Relaxed crystal structures

Cs2PoF6 (P-3m1), relaxed in r2SCAN:
{"group": "P-3m1", "cell": {"a": 6.562, "c": 4.989}, "sites": [["Cs", "2d", "1/3", "2/3", 0.7019], ["Po", "1a", 0, 0, 0], ["F", "6i", 0.1596, 0.8404, 0.2306]]}

CsF (P63/mmc), relaxed in r2SCAN:
{"group": "P6_3/mmc", "cell": {"a": 4.103, "c": 7.485}, "sites": [["Cs", "2a", 0, 0, 0], ["F", "2c", "1/3", "2/3", 0.25]]}

CsGaF3 (P-3m1), relaxed in r2SCAN:
{"group": "P-3m1", "cell": {"a": 6.292, "c": 6.875}, "sites": [["Cs", "2d", "1/3", "2/3", 0.6218], ["Ga", "2c", 0, 0, 0.1739], ["F", "6i", 0.1496, 0.8504, 0.2917]]}

PbSnF6 (R-3), relaxed in PBEsol:
{"group": "R-3", "cell": {"a": 7.233, "c": 7.16}, "sites": [["Pb", "3b", 0, 0, 0.5], ["Sn", "3a", 0, 0, 0], ["F", "18f", 0.1709, -0.0682, 0.174]]}

Tl2SnF6 (P-3m1), relaxed in PBEsol:
{"group": "P-3m1", "cell": {"a": 6.017, "c": 4.823}, "sites": [["Tl", "2d", "1/3", "2/3", 0.6917], ["Sn", "1a", 0, 0, 0], ["F", "6i", 0.1589, 0.8411, 0.2277]]}

Cs4PbF6 (R-3c), relaxed in PBEsol:
{"group": "R-3c", "cell": {"a": 11.41, "c": 14.279}, "sites": [["Cs", "6a", 0, 0, 0.25], ["Cs", "18e", 0.3603, 0, 0.25], ["Pb", "6b", 0, 0, 0], ["F", "36f", 0.1848, 0.0246, 0.1003]]}

Hg2SnF6 (P-1), relaxed in PBEsol:
{"group": "P-1", "cell": {"a": 5.713, "b": 5.307, "c": 5.24, "alpha": 93.82, "beta": 100.7, "gamma": 102.54}, "sites": [["Sn", "1a", 0, 0, 0], ["Hg", "2i", 0.6421, 0.3793, 0.4144], ["F", "2i", 0.3, 0.9451, 0.2237], ["F", "2i", 0.1945, 0.3281, 0.925], ["F", "2i", 0.9262, 0.1964, 0.3117]]}

PbSnF6 (P1), no spin, relaxed in r2SCAN:
{"group": "P1", "cell": {"a": 4.917, "b": 4.939, "c": 4.853, "alpha": 96.84, "beta": 96.06, "gamma": 100.74}, "sites": [["Sn", "1a", 0, 0, 0], ["Pb", "1a", 0.5537, 0.4396, 0.5159], ["F", "1a", 0.338, 0.9641, 0.2396], ["F", "1a", 0.232, 0.3349, 0.9022], ["F", "1a", 0.9267, 0.2332, 0.3353], ["F", "1a", 0.6653, 0.0783, 0.7786], ["F", "1a", 0.756, 0.6612, 0.0792], ["F", "1a", 0.0409, 0.7585, 0.6602]]}
